Relaxed surfaces of RhLiMg4F12 (I41md)

Miller indices refer to the conventional cell with roughly a = 6.6 Å, c = 18.3 Å. A slab's termination, or an adsorbate's site, needn't be the most stable one. Unless it was free, the lattice is the bulk crystal's, which may come from another functional.

A (100) slab (96 F, 8 Li, 32 Mg and 8 Rh atoms), relaxed in r2SCAN:
144
Lattice="6.5333 0 0 0 18.3846 0 0 0 26.7874" pbc="T T F"
F 3.267 1.492 7.102
F 3.267 13.778 7.116
F 3.267 4.58 7.248
F 3.267 7.68 7.157
F 3.267 10.621 7.189
F 3.267 16.762 7.158
Li 3.267 12.349 8.17
Mg 3.267 18.323 8.225
Mg 3.267 2.965 8.25
Mg 3.267 6.1 8.342
Mg 3.267 15.24 8.29
F 1.279 0.071 8.401
F 5.255 0.071 8.401
F 1.238 3.059 8.395
F 5.295 3.059 8.395
F 1.24 6.11 8.39
F 5.293 6.11 8.39
F 1.231 9.147 8.403
F 5.302 9.147 8.403
Rh 3.267 9.165 8.439
F 1.228 12.21 8.39
F 5.305 12.21 8.39
Rh 0 13.791 8.458
F 1.223 15.306 8.459
F 5.31 15.306 8.459
Li 0 17.016 8.536
Mg 0 1.482 8.575
Mg 0 4.543 8.682
Mg 0 7.565 8.723
Mg 0 10.722 8.658
F 3.267 1.575 9.713
F 3.267 7.582 9.707
F 3.267 10.665 9.744
F 3.267 13.844 9.731
F 3.267 16.85 9.703
F 3.267 4.628 9.798
F 0 13.732 10.396
F 0 1.578 10.521
F 0 10.654 10.542
F 0 16.911 10.476
F 0 4.682 10.555
F 0 7.617 10.605
Mg 3.267 1.589 11.635
Mg 3.267 13.731 11.635
Mg 3.267 16.769 11.611
F 1.994 0.013 11.731
F 4.54 0.013 11.731
Li 3.267 7.767 11.725
Mg 3.267 10.647 11.721
F 1.957 12.204 11.716
F 4.576 12.204 11.716
F 1.943 15.293 11.686
F 4.59 15.293 11.686
Mg 0 15.371 11.728
Rh 0 0.039 11.764
F 1.99 3.114 11.756
F 4.543 3.114 11.756
Rh 3.267 4.636 11.774
F 1.985 6.139 11.819
F 4.549 6.139 11.819
F 1.938 9.214 11.782
F 4.596 9.214 11.782
Mg 0 12.151 11.832
Li 0 3.191 11.884
Mg 0 6.066 11.934
Mg 0 9.135 11.927
F 0 13.793 12.985
F 0 16.882 13.009
F 0 1.53 13.06
F 0 4.613 13.198
F 0 7.617 13.192
F 0 10.715 13.16
F 3.267 1.523 13.628
F 3.267 13.805 13.59
F 3.267 16.81 13.596
F 3.267 10.723 13.727
F 3.267 4.6 13.802
F 3.267 7.69 13.778
Li 3.267 12.384 14.904
Mg 3.267 15.258 14.854
Mg 3.267 18.327 14.86
F 1.329 0.022 15.005
F 5.204 0.022 15.005
Mg 3.267 2.958 14.956
Rh 3.267 9.232 15.023
F 1.276 12.307 15.032
F 5.257 12.307 15.032
Rh 0 13.829 15.013
F 1.282 15.331 14.968
F 5.251 15.331 14.968
Mg 0 1.455 15.066
F 1.31 3.011 15.071
F 5.223 3.011 15.071
F 1.323 6.101 15.101
F 5.21 6.101 15.101
Mg 3.267 6.178 15.059
F 1.273 9.205 15.056
F 5.26 9.205 15.056
Li 0 16.959 15.062
Mg 0 4.539 15.152
Mg 0 7.576 15.177
Mg 0 10.781 15.153
F 3.267 1.462 16.245
F 3.267 13.874 16.232
F 3.267 16.81 16.183
F 3.267 7.718 16.311
F 3.267 10.77 16.266
F 3.267 4.54 16.391
F 0 1.473 17.043
F 0 13.82 16.989
F 0 4.651 17.057
F 0 7.658 17.085
F 0 10.767 17.075
F 0 16.774 17.08
Mg 3.267 1.53 18.129
Mg 3.267 13.736 18.106
Mg 3.267 16.757 18.064
Mg 3.267 10.674 18.212
Rh 3.267 4.598 18.329
F 2.043 6.113 18.329
F 4.49 6.113 18.329
Li 3.267 7.823 18.252
Rh 0 18.358 18.348
F 2.039 3.017 18.397
F 4.494 3.017 18.397
F 1.988 9.263 18.386
F 4.545 9.263 18.386
F 2.028 12.252 18.393
F 4.505 12.252 18.393
Mg 0 15.292 18.446
F 2.026 15.302 18.398
F 4.507 15.302 18.398
F 2.035 18.339 18.385
F 4.498 18.339 18.385
Mg 0 6.047 18.497
Mg 0 12.157 18.537
Li 0 3.157 18.617
Mg 0 9.131 18.563
F 0 13.773 19.539
F 0 1.428 19.598
F 0 7.57 19.629
F 0 16.873 19.63
F 0 4.585 19.671
F 0 10.684 19.685

A (101) slab (48 F, 4 Li, 16 Mg and 4 Rh atoms), relaxed in r2SCAN with the first 27 atoms held:
72
Lattice="6.5333 0 0 -3.2666 9.7555 0 0 0 27.106" pbc="T T F"
F 0 4.806 11.285
Mg 3.267 1.469 11.504
F 3.267 7.905 11.672
F 1.997 2.905 12.015
F 4.537 2.905 12.015
Li 0 3.006 12.051
F 0 7.611 12.307
Rh 3.267 4.345 12.526
F 0 1.009 12.69
Mg 0 5.71 13.011
F 1.995 5.766 13.031
F 4.538 5.766 13.031
F 3.267 0.761 13.326
Li 3.267 7.337 13.59
F 0 3.92 13.78
Mg 0 8.606 14.041
F -1.943 8.694 14.072
F 1.943 8.694 14.072
F 3.267 3.649 14.398
Mg 0 0.285 14.55
F 0 6.74 14.758
Mg 3.267 1.702 15.054
F 1.301 1.751 15.071
F 5.233 1.751 15.071
F 3.267 6.567 15.435
Mg 0 3.181 15.58
F 0 9.638 15.801
F 3.267 2.91 7.181
Li 3.267 9.658 7.732
F 1.284 1.211 7.777
F 5.249 1.211 7.777
Mg 3.267 1.195 8.034
F 3.267 5.913 8.239
Mg 0 2.526 8.477
F 0 9.152 8.646
F -1.237 4.046 8.74
F 1.237 4.046 8.74
Mg 3.267 4.06 8.716
F 3.267 8.744 9.268
Mg 0 5.386 9.533
F 3.267 2.224 9.675
F -1.273 6.862 9.832
F 1.273 6.862 9.832
Mg 3.267 6.847 9.919
F 0 1.871 10.277
Mg 0 8.27 10.416
F 3.267 4.978 10.609
Rh 0 0.01 11.013
F 1.997 0.006 10.972
F 4.537 0.006 10.972
F -1.323 4.641 16.069
F 1.323 4.641 16.069
Mg 3.267 4.751 16.243
F 3.267 9.452 16.426
Mg 0 6.011 16.681
F 3.267 2.731 16.834
F -1.253 7.588 17.199
F 1.253 7.588 17.199
Rh 3.267 7.617 17.176
F 0 2.519 17.361
Mg 0 9.061 17.614
F 3.267 5.791 17.873
F 2.024 0.637 18.316
F 4.509 0.637 18.316
F 0 5.312 18.432
Li 0 0.72 18.572
Rh 3.267 2.173 18.702
F 3.267 8.547 18.852
Mg 0 3.494 19.013
F 1.994 3.565 19.101
F 4.54 3.565 19.101
F 0 1.887 19.964

A (110) slab (72 F, 6 Li, 24 Mg and 6 Rh atoms), relaxed in r2SCAN:
108
Lattice="9.2394 0 0 -4.6197 9.1923 0 0 0 27.7613" pbc="T T F"
F 0.663 1.457 7.095
F 0.575 4.559 7.121
F 5.296 7.625 7.14
F 5.514 1.453 7.236
F 5.53 4.646 7.184
F 0.827 7.664 7.162
Li 4.857 3.196 7.984
Mg 0.122 2.973 8.074
Mg 0.094 6.091 8.104
Mg 4.737 6.067 8.087
Mg -4.509 9.139 8.123
Rh -0.011 9.188 8.086
F 3.696 1.523 8.944
F 8.223 1.517 8.934
F 3.599 4.715 8.924
F -0.981 7.585 8.861
F -0.982 4.579 8.977
F 3.607 7.681 8.961
F 1.402 0.041 9.524
F 1.413 3.008 9.517
F 1.368 6.104 9.534
F 1.308 9.148 9.513
F 5.977 3.102 9.573
F 5.992 6.146 9.604
Mg 2.366 1.471 10.425
Mg 6.927 1.574 10.384
Mg 2.352 4.542 10.395
Rh -2.311 4.619 10.433
Mg 2.336 7.556 10.424
Li -2.264 7.766 10.41
F 3.317 0.022 11.316
F 7.851 0.004 11.265
F 3.292 3.033 11.308
F -1.374 3.079 11.274
F -1.356 6.119 11.295
F 3.291 6.099 11.322
F 0.951 1.527 11.841
F 5.588 1.499 11.809
F 0.996 4.629 11.803
F 0.97 7.62 11.828
F -3.686 7.687 11.847
F 5.556 4.59 11.892
Rh 0.012 0.025 12.71
Mg 4.65 2.973 12.731
Li 0.022 3.194 12.707
Mg 0.034 6.057 12.72
Mg 4.637 6.162 12.738
Mg 0.03 9.134 12.733
F 3.692 1.509 13.623
F 8.34 1.533 13.595
F -0.929 4.632 13.634
F 3.713 4.586 13.624
F -0.909 7.612 13.624
F 3.712 7.692 13.594
F 6 0.036 14.127
F 6.021 3.016 14.138
F 6.001 6.105 14.138
F -3.216 9.182 14.137
F 1.402 3.096 14.168
F 1.41 6.129 14.166
Mg 6.964 1.461 15.041
Mg 2.327 1.566 15.024
Mg -2.28 4.538 15.029
Mg -2.28 7.569 15.03
Rh 2.322 4.621 15.051
Li 2.332 7.79 15.054
F -1.34 3.023 15.934
F 3.243 3.091 15.915
F 3.261 6.123 15.92
F -1.374 9.186 15.869
F 7.925 0.033 15.958
F -1.342 6.095 15.952
F 0.981 1.503 16.439
F 5.627 4.618 16.446
F 5.573 1.523 16.467
F 0.921 4.6 16.497
F -3.638 7.629 16.454
F 0.936 7.675 16.488
Rh 4.619 0.023 17.328
Mg 0.026 2.96 17.337
Mg 4.676 6.067 17.336
Li 4.666 3.17 17.351
Mg -0.003 6.17 17.377
Mg -4.577 9.138 17.366
F 3.682 1.55 18.157
F 8.298 1.508 18.227
F -1.002 4.552 18.248
F 3.712 4.638 18.237
F 3.723 7.604 18.245
F -0.953 7.698 18.188
F 1.289 0.119 18.837
F 1.297 3.085 18.8
F 1.293 6.113 18.827
F 6.006 6.119 18.817
F 1.327 9.175 18.784
F 5.948 2.989 18.9
Mg 2.421 4.543 19.638
Mg 2.427 1.471 19.674
Mg 7.024 1.495 19.657
Rh 6.918 4.592 19.675
Mg 2.431 7.569 19.688
Li -2.072 7.792 19.778
F -1.416 6.049 20.525
F 3.22 0.05 20.577
F 2.986 3.029 20.622
F -1.483 3.068 20.599
F 2.885 9.155 20.641
F 2.973 6.053 20.666

A (112) slab (72 F, 6 Li, 24 Mg and 6 Rh atoms), relaxed in r2SCAN with the first 36 atoms held:
108
Lattice="9.2394 0 0 0 10.2879 0 0 0 25.6297" pbc="T T F"
F 6.032 0.046 11.346
F 5.539 5.142 11.298
F 0.898 5.19 11.346
F 1.39 10.286 11.298
Mg 4.62 3.34 11.421
Mg 2.31 8.484 11.421
Mg 0 3.425 11.464
Mg 6.93 8.569 11.464
F 3.684 1.642 11.616
F 8.341 1.616 11.56
F 3.246 6.786 11.616
F 7.828 6.76 11.56
F 1.381 2.754 12.673
F 6.031 2.76 12.709
F 0.899 7.903 12.709
F 5.548 7.898 12.673
Mg 2.31 0.942 12.801
Rh 6.93 1.008 12.835
Mg 4.62 6.086 12.801
Rh 0 6.152 12.835
F 3.7 4.317 12.941
F 3.23 9.46 12.941
F 8.341 4.384 12.951
F 7.828 9.528 12.951
F 5.518 0.348 14.083
F 0.936 0.408 14.071
F 1.412 5.492 14.083
F 5.994 5.552 14.071
Mg 2.31 3.646 14.16
Mg 4.62 8.79 14.16
F 3.238 1.92 14.332
F 7.828 1.952 14.315
Li 6.93 3.846 14.261
F 3.691 7.064 14.332
F 8.341 7.096 14.315
Li 0 8.99 14.261
F 6.258 1.928 7.106
F 1.622 1.975 7.146
F 0.671 7.072 7.106
F 5.307 7.119 7.146
F 3.645 3.844 7.284
F 8.13 3.956 7.281
F 3.285 8.988 7.284
F 8.039 9.1 7.281
Mg 7.027 0.309 7.608
Mg 9.142 5.453 7.608
Mg 2.399 0.299 7.673
Mg 4.531 5.442 7.673
F 1.396 4.755 8.511
F 5.533 9.899 8.511
Rh 2.399 3.069 8.644
Mg 6.948 3.05 8.578
F 6.009 4.832 8.605
Rh 4.53 8.213 8.644
Mg 9.221 8.194 8.578
F 0.921 9.976 8.605
F 3.451 1.389 8.803
F 3.479 6.532 8.803
F 8.015 1.371 8.854
F 8.154 6.515 8.854
F 5.622 2.505 9.921
F 1.308 7.648 9.921
F 1.025 2.379 9.955
F 5.904 7.523 9.955
Mg 0.007 0.582 10.14
F 7.959 4.036 10.082
F 3.282 4.09 10.082
Mg 6.923 5.726 10.14
F 3.648 9.234 10.082
F 8.21 9.18 10.082
Li 4.668 0.786 10.26
Li 2.262 5.93 10.26
F 0.931 3.054 15.396
F 5.999 8.198 15.396
F 5.537 3.012 15.488
F 1.393 8.156 15.488
Mg 4.534 1.317 15.643
Mg 9.238 1.263 15.585
F 3.298 4.68 15.626
Mg 6.931 6.407 15.585
Mg 2.396 6.461 15.643
F 3.632 9.824 15.626
F 7.95 4.748 15.722
F 8.219 9.892 15.722
F 5.848 0.596 16.818
F 1.082 5.74 16.818
F 1.319 0.59 16.851
F 8.228 2.307 16.929
F 5.61 5.734 16.851
F 7.941 7.451 16.929
Rh 4.642 4.022 17.006
Rh 2.287 9.166 17.006
F 3.662 2.294 17.105
Mg 0.033 4.006 17.069
F 3.267 7.438 17.105
Mg 6.896 9.149 17.069
Mg 6.897 1.629 18.054
Mg 0.033 6.773 18.054
Li 2.227 1.661 18.207
F 1.201 3.08 18.216
Li 4.703 6.805 18.207
F 5.728 8.224 18.216
F 5.904 3.233 18.309
F 1.025 8.377 18.309
F 3.798 5.021 18.418
F 3.132 10.165 18.418
F 7.646 0.002 18.508
F 8.523 5.146 18.508
